Relaxed structures from a DFT study of Cp adsorbed on Si-terminated NiSi2(111)

They can include metastable forms and reference structures, such as a clean host or a free molecule. Learned potentials proposed many of the starting structures, and made any amorphous part.

A slab (C5H5Ni36Si72), relaxed in rev-vdW-DF2 with the first 54 atoms held:
118
Lattice="11.5344 0 0 -5.7672 9.9891 0 0 0 27.5" pbc="T T F"
Si 0 2.22 6
Si 3.845 2.22 6
Si 7.69 2.22 6
Si -1.922 5.55 6
Si 1.922 5.55 6
Si 5.767 5.55 6
Si -3.845 8.879 6
Si 0 8.879 6
Si 3.845 8.879 6
Ni 1.922 1.11 6.785
Ni 5.767 1.11 6.785
Ni 9.612 1.11 6.785
Ni 0 4.44 6.785
Ni 3.845 4.44 6.785
Ni 7.69 4.44 6.785
Ni -1.922 7.769 6.785
Ni 1.922 7.769 6.785
Ni 5.767 7.769 6.785
Si 0 0 7.57
Si 3.845 0 7.57
Si 7.69 0 7.57
Si -1.922 3.33 7.57
Si 1.922 3.33 7.57
Si 5.767 3.33 7.57
Si -3.845 6.659 7.57
Si 0 6.659 7.57
Si 3.845 6.659 7.57
Si 1.922 1.11 9.139
Si 5.767 1.11 9.139
Si 9.612 1.11 9.139
Si 0 4.44 9.139
Si 3.845 4.44 9.139
Si 7.69 4.44 9.139
Si -1.922 7.769 9.139
Si 1.922 7.769 9.139
Si 5.767 7.769 9.139
Ni 0 0 9.924
Ni 3.845 0 9.924
Ni 7.69 0 9.924
Ni -1.922 3.33 9.924
Ni 1.922 3.33 9.924
Ni 5.767 3.33 9.924
Ni -3.845 6.659 9.924
Ni 0 6.659 9.924
Ni 3.845 6.659 9.924
Si 0 2.22 10.709
Si 3.845 2.22 10.709
Si 7.69 2.22 10.709
Si -1.922 5.55 10.709
Si 1.922 5.55 10.709
Si 5.767 5.55 10.709
Si -3.845 8.879 10.709
Si 0 8.879 10.709
Si 3.845 8.879 10.709
Si 1.975 3.306 12.275
Si 5.8 3.307 12.281
Si 9.625 3.301 12.264
Si -3.833 6.64 12.266
Si 3.891 6.65 12.284
Si 0.039 6.662 12.273
Si -5.747 9.957 12.268
Si -1.89 9.972 12.28
Si 1.954 9.974 12.28
Ni 0.029 2.17 13.041
Ni -1.918 5.544 13.036
Ni -3.826 8.851 13.047
Ni 3.884 2.197 13.068
Ni 7.728 2.202 13.069
Ni 1.983 5.546 13.065
Ni 5.805 5.521 13.089
Ni 0.037 8.866 13.067
Ni 3.876 8.866 13.09
Si 0.025 4.417 13.582
Si 1.965 1.075 13.829
Si -1.895 7.763 13.828
Si 5.814 1.094 13.873
Si 9.644 1.092 13.889
Si 3.894 4.408 13.883
Si 7.729 4.412 13.887
Si 5.797 7.744 13.874
Si 1.959 7.763 13.884
Si 0.067 2.19 15.42
Si -1.857 5.524 15.416
Si -3.797 8.843 15.425
Si 3.919 2.179 15.472
Si 7.744 2.188 15.474
Si 5.851 5.499 15.483
Si 2.061 5.564 15.478
Si 0.057 8.869 15.471
Si 3.898 8.881 15.483
Ni 0.137 4.453 15.754
Ni 1.984 1.064 16.119
Ni -1.875 7.749 16.118
Ni 5.832 1.083 16.184
Ni 9.688 1.136 16.216
Ni 3.925 4.389 16.207
Ni 7.808 4.394 16.214
Ni 5.817 7.733 16.183
Ni 1.975 7.767 16.207
Si 1.885 3.313 16.855
Si 5.858 3.3 16.936
Si -1.646 3.425 16.947
Si 0.02 6.539 16.854
Si -3.769 6.634 16.893
Si 3.894 6.625 16.933
Si -5.697 9.971 16.892
Si -1.877 9.952 16.894
Si 1.995 9.988 16.934
C -0.55 4.061 18.472
C 0.912 3.491 18.596
C -0.321 5.612 18.595
H 0.939 2.477 19.022
H -1.191 6.14 19.015
H -1.065 3.761 19.409
C 1.596 4.528 19.414
C 0.916 5.695 19.415
H 2.566 4.366 19.887
H 1.254 6.618 19.888

A slab (C5H5Ni36Si72), relaxed in rev-vdW-DF2 with the first 54 atoms held:
118
Lattice="11.5344 0 0 -5.7672 9.9891 0 0 0 27.5" pbc="T T F"
Si 0 2.22 6
Si 3.845 2.22 6
Si 7.69 2.22 6
Si -1.922 5.55 6
Si 1.922 5.55 6
Si 5.767 5.55 6
Si -3.845 8.879 6
Si 0 8.879 6
Si 3.845 8.879 6
Ni 1.922 1.11 6.785
Ni 5.767 1.11 6.785
Ni 9.612 1.11 6.785
Ni 0 4.44 6.785
Ni 3.845 4.44 6.785
Ni 7.69 4.44 6.785
Ni -1.922 7.769 6.785
Ni 1.922 7.769 6.785
Ni 5.767 7.769 6.785
Si 0 0 7.57
Si 3.845 0 7.57
Si 7.69 0 7.57
Si -1.922 3.33 7.57
Si 1.922 3.33 7.57
Si 5.767 3.33 7.57
Si -3.845 6.659 7.57
Si 0 6.659 7.57
Si 3.845 6.659 7.57
Si 1.922 1.11 9.139
Si 5.767 1.11 9.139
Si 9.612 1.11 9.139
Si 0 4.44 9.139
Si 3.845 4.44 9.139
Si 7.69 4.44 9.139
Si -1.922 7.769 9.139
Si 1.922 7.769 9.139
Si 5.767 7.769 9.139
Ni 0 0 9.924
Ni 3.845 0 9.924
Ni 7.69 0 9.924
Ni -1.922 3.33 9.924
Ni 1.922 3.33 9.924
Ni 5.767 3.33 9.924
Ni -3.845 6.659 9.924
Ni 0 6.659 9.924
Ni 3.845 6.659 9.924
Si 0 2.22 10.709
Si 3.845 2.22 10.709
Si 7.69 2.22 10.709
Si -1.922 5.55 10.709
Si 1.922 5.55 10.709
Si 5.767 5.55 10.709
Si -3.845 8.879 10.709
Si 0 8.879 10.709
Si 3.845 8.879 10.709
Si -1.887 3.31 12.273
Si 1.955 3.309 12.277
Si 5.797 3.31 12.274
Si -3.812 6.642 12.278
Si 0.034 6.642 12.272
Si 3.877 6.642 12.273
Si -5.731 9.971 12.274
Si -1.893 9.969 12.274
Si 1.955 9.969 12.265
Ni 0.035 2.197 13.063
Ni 3.881 2.196 13.063
Ni 7.725 2.191 13.051
Ni -1.883 5.531 13.06
Ni 1.957 5.532 13.062
Ni 5.798 5.531 13.06
Ni -3.809 8.858 13.069
Ni 0.038 8.864 13.061
Ni 3.878 8.864 13.06
Si 7.727 4.416 13.815
Si -1.883 7.748 13.845
Si 5.804 7.748 13.843
Si 1.96 7.751 13.849
Si 1.96 1.088 13.861
Si 5.806 1.091 13.861
Si 9.648 1.091 13.86
Si 0.038 4.417 13.853
Si 3.882 4.416 13.854
Si 0.051 2.183 15.449
Si 3.903 2.184 15.45
Si 7.744 2.183 15.428
Si 1.977 5.524 15.441
Si 0.047 8.851 15.439
Si 3.903 8.851 15.438
Si -1.861 5.515 15.456
Si 5.815 5.516 15.458
Si -3.79 8.848 15.472
Ni 7.745 4.393 16.085
Ni -1.866 7.736 16.135
Ni 5.817 7.739 16.133
Ni 1.978 1.083 16.167
Ni 5.823 1.08 16.172
Ni 9.665 1.08 16.173
Ni 0.063 4.404 16.16
Ni 3.892 4.405 16.161
Ni 1.976 7.747 16.155
Si -1.888 3.319 16.896
Si 1.976 3.299 16.876
Si 5.841 3.32 16.896
Si -3.791 6.592 16.941
Si 0.051 6.635 16.879
Si 3.9 6.636 16.879
Si -5.713 9.944 16.902
Si -1.869 9.942 16.902
Si 1.976 9.962 16.866
C 7.732 6.564 18.925
H -1.6 6.078 19.24
H 5.527 6.085 19.231
H -3.802 7.641 19.161
C -2.636 5.761 19.35
C 6.561 5.765 19.344
C 7.004 4.574 19.855
C 8.45 4.571 19.858
H 6.375 3.761 20.217
H 9.075 3.757 20.222

A slab (C5H5Ni36Si72), relaxed in rev-vdW-DF2 with the first 54 atoms held:
118
Lattice="11.5344 0 0 -5.7672 9.9891 0 0 0 27.5" pbc="T T F"
Si 0 2.22 6
Si 3.845 2.22 6
Si 7.69 2.22 6
Si -1.922 5.55 6
Si 1.922 5.55 6
Si 5.767 5.55 6
Si -3.845 8.879 6
Si 0 8.879 6
Si 3.845 8.879 6
Ni 1.922 1.11 6.785
Ni 5.767 1.11 6.785
Ni 9.612 1.11 6.785
Ni 0 4.44 6.785
Ni 3.845 4.44 6.785
Ni 7.69 4.44 6.785
Ni -1.922 7.769 6.785
Ni 1.922 7.769 6.785
Ni 5.767 7.769 6.785
Si 0 0 7.57
Si 3.845 0 7.57
Si 7.69 0 7.57
Si -1.922 3.33 7.57
Si 1.922 3.33 7.57
Si 5.767 3.33 7.57
Si -3.845 6.659 7.57
Si 0 6.659 7.57
Si 3.845 6.659 7.57
Si 1.922 1.11 9.139
Si 5.767 1.11 9.139
Si 9.612 1.11 9.139
Si 0 4.44 9.139
Si 3.845 4.44 9.139
Si 7.69 4.44 9.139
Si -1.922 7.769 9.139
Si 1.922 7.769 9.139
Si 5.767 7.769 9.139
Ni 0 0 9.924
Ni 3.845 0 9.924
Ni 7.69 0 9.924
Ni -1.922 3.33 9.924
Ni 1.922 3.33 9.924
Ni 5.767 3.33 9.924
Ni -3.845 6.659 9.924
Ni 0 6.659 9.924
Ni 3.845 6.659 9.924
Si 0 2.22 10.709
Si 3.845 2.22 10.709
Si 7.69 2.22 10.709
Si -1.922 5.55 10.709
Si 1.922 5.55 10.709
Si 5.767 5.55 10.709
Si -3.845 8.879 10.709
Si 0 8.879 10.709
Si 3.845 8.879 10.709
Si -1.893 3.312 12.28
Si 1.952 3.313 12.268
Si 5.806 3.314 12.278
Si -3.813 6.638 12.281
Si 0.024 6.636 12.283
Si 3.882 6.64 12.27
Si -5.738 9.97 12.268
Si -1.889 9.968 12.268
Si 1.957 9.973 12.271
Ni 3.877 2.199 13.041
Ni 0.035 2.195 13.054
Ni 7.729 2.198 13.075
Ni -1.903 5.52 13.097
Ni 1.963 5.534 13.055
Ni 5.804 5.532 13.075
Ni -3.815 8.864 13.052
Ni 0.042 8.861 13.054
Ni 3.878 8.857 13.062
Si 1.962 1.091 13.835
Si 5.803 1.088 13.846
Si 9.654 1.086 13.847
Si 0.043 4.415 13.827
Si 3.881 4.417 13.848
Si -1.886 7.755 13.826
Si 5.806 7.753 13.847
Si 7.713 4.408 13.887
Si 1.962 7.749 13.86
Si 0.086 2.178 15.436
Si 3.882 2.179 15.401
Si 1.985 5.535 15.437
Si 0.073 8.844 15.435
Si -3.784 8.879 15.434
Si 3.91 8.855 15.442
Si 7.756 2.176 15.459
Si -1.884 5.507 15.494
Si 5.819 5.533 15.46
Ni 9.689 1.086 16.148
Ni 0.076 4.41 16.108
Ni -1.857 7.752 16.108
Ni 5.838 7.752 16.147
Ni 1.995 1.088 16.156
Ni 5.823 1.071 16.156
Ni 3.897 4.412 16.158
Ni 7.693 4.377 16.216
Ni 1.993 7.746 16.172
Si 5.761 3.262 16.828
Si -1.813 3.301 16.896
Si 1.969 3.308 16.884
Si 0.051 6.626 16.901
Si 3.917 6.643 16.908
Si -3.763 6.671 16.893
Si -1.865 9.945 16.878
Si -5.703 9.963 16.903
Si 1.999 9.966 16.905
C 7.754 4.414 18.326
C 9.113 3.767 18.686
C 7.862 5.914 18.685
H 6.923 3.93 18.864
H 9.04 2.84 19.279
C -1.664 4.864 19.341
C -2.345 6.031 19.342
H 7.018 6.311 19.272
H -0.663 4.729 19.753
H -1.97 6.969 19.754

A slab (C5H5Ni36Si72), relaxed in rev-vdW-DF2 with the first 54 atoms held:
118
Lattice="11.5344 0 0 -5.7672 9.9891 0 0 0 27.5" pbc="T T F"
Si 0 2.22 6
Si 3.845 2.22 6
Si 7.69 2.22 6
Si -1.922 5.55 6
Si 1.922 5.55 6
Si 5.767 5.55 6
Si -3.845 8.879 6
Si 0 8.879 6
Si 3.845 8.879 6
Ni 1.922 1.11 6.785
Ni 5.767 1.11 6.785
Ni 9.612 1.11 6.785
Ni 0 4.44 6.785
Ni 3.845 4.44 6.785
Ni 7.69 4.44 6.785
Ni -1.922 7.769 6.785
Ni 1.922 7.769 6.785
Ni 5.767 7.769 6.785
Si 0 0 7.57
Si 3.845 0 7.57
Si 7.69 0 7.57
Si -1.922 3.33 7.57
Si 1.922 3.33 7.57
Si 5.767 3.33 7.57
Si -3.845 6.659 7.57
Si 0 6.659 7.57
Si 3.845 6.659 7.57
Si 1.922 1.11 9.139
Si 5.767 1.11 9.139
Si 9.612 1.11 9.139
Si 0 4.44 9.139
Si 3.845 4.44 9.139
Si 7.69 4.44 9.139
Si -1.922 7.769 9.139
Si 1.922 7.769 9.139
Si 5.767 7.769 9.139
Ni 0 0 9.924
Ni 3.845 0 9.924
Ni 7.69 0 9.924
Ni -1.922 3.33 9.924
Ni 1.922 3.33 9.924
Ni 5.767 3.33 9.924
Ni -3.845 6.659 9.924
Ni 0 6.659 9.924
Ni 3.845 6.659 9.924
Si 0 2.22 10.709
Si 3.845 2.22 10.709
Si 7.69 2.22 10.709
Si -1.922 5.55 10.709
Si 1.922 5.55 10.709
Si 5.767 5.55 10.709
Si -3.845 8.879 10.709
Si 0 8.879 10.709
Si 3.845 8.879 10.709
Si -1.885 3.313 12.284
Si 1.946 3.312 12.284
Si 5.797 3.296 12.273
Si -3.806 6.647 12.276
Si 3.864 6.648 12.276
Si 0.03 6.67 12.278
Si -5.737 9.974 12.287
Si -1.883 9.962 12.273
Si 1.945 9.966 12.273
Ni 3.881 2.178 13.037
Ni 7.718 2.182 13.037
Ni 5.797 5.529 13.038
Ni -1.877 5.554 13.045
Ni 1.939 5.551 13.045
Ni 0.031 2.199 13.065
Ni -3.797 8.857 13.055
Ni 0.035 8.882 13.127
Ni 3.862 8.858 13.055
Si 3.861 4.408 13.764
Si 7.737 4.41 13.764
Si 5.8 7.761 13.792
Si 1.965 1.085 13.87
Si 5.803 1.119 13.944
Si 9.636 1.085 13.868
Si 0.033 4.426 13.858
Si -1.887 7.756 13.912
Si 1.958 7.753 13.912
Si 7.748 2.175 15.447
Si 5.82 5.507 15.4
Si 0.054 2.189 15.458
Si 3.893 2.175 15.451
Si -1.854 5.541 15.452
Si 1.958 5.541 15.453
Si -3.789 8.845 15.471
Si 3.893 8.846 15.47
Si 0.051 8.887 15.53
Ni 3.844 4.379 15.998
Ni 7.794 4.379 15.999
Ni 5.819 7.732 16.044
Ni 1.968 1.069 16.172
Ni 9.673 1.07 16.17
Ni 0.052 4.418 16.16
Ni -1.883 7.745 16.236
Ni 1.987 7.747 16.235
Ni 5.821 1.161 16.287
Si -1.885 3.307 16.878
Si 1.986 3.307 16.883
Si 3.977 6.533 16.947
Si 7.658 6.531 16.949
Si 0.051 6.625 16.922
Si -5.719 9.905 16.906
Si -1.882 9.985 16.938
Si 1.984 9.985 16.938
Si 5.818 3.662 17.082
C 5.814 4.964 18.627
C 4.588 5.931 18.745
C 7.04 5.932 18.745
H 3.707 5.449 19.199
H 7.92 5.451 19.202
H 5.815 4.335 19.538
C 5.139 7.089 19.504
C 6.487 7.09 19.504
H -4.42 7.884 19.913
H 4.51 7.883 19.913
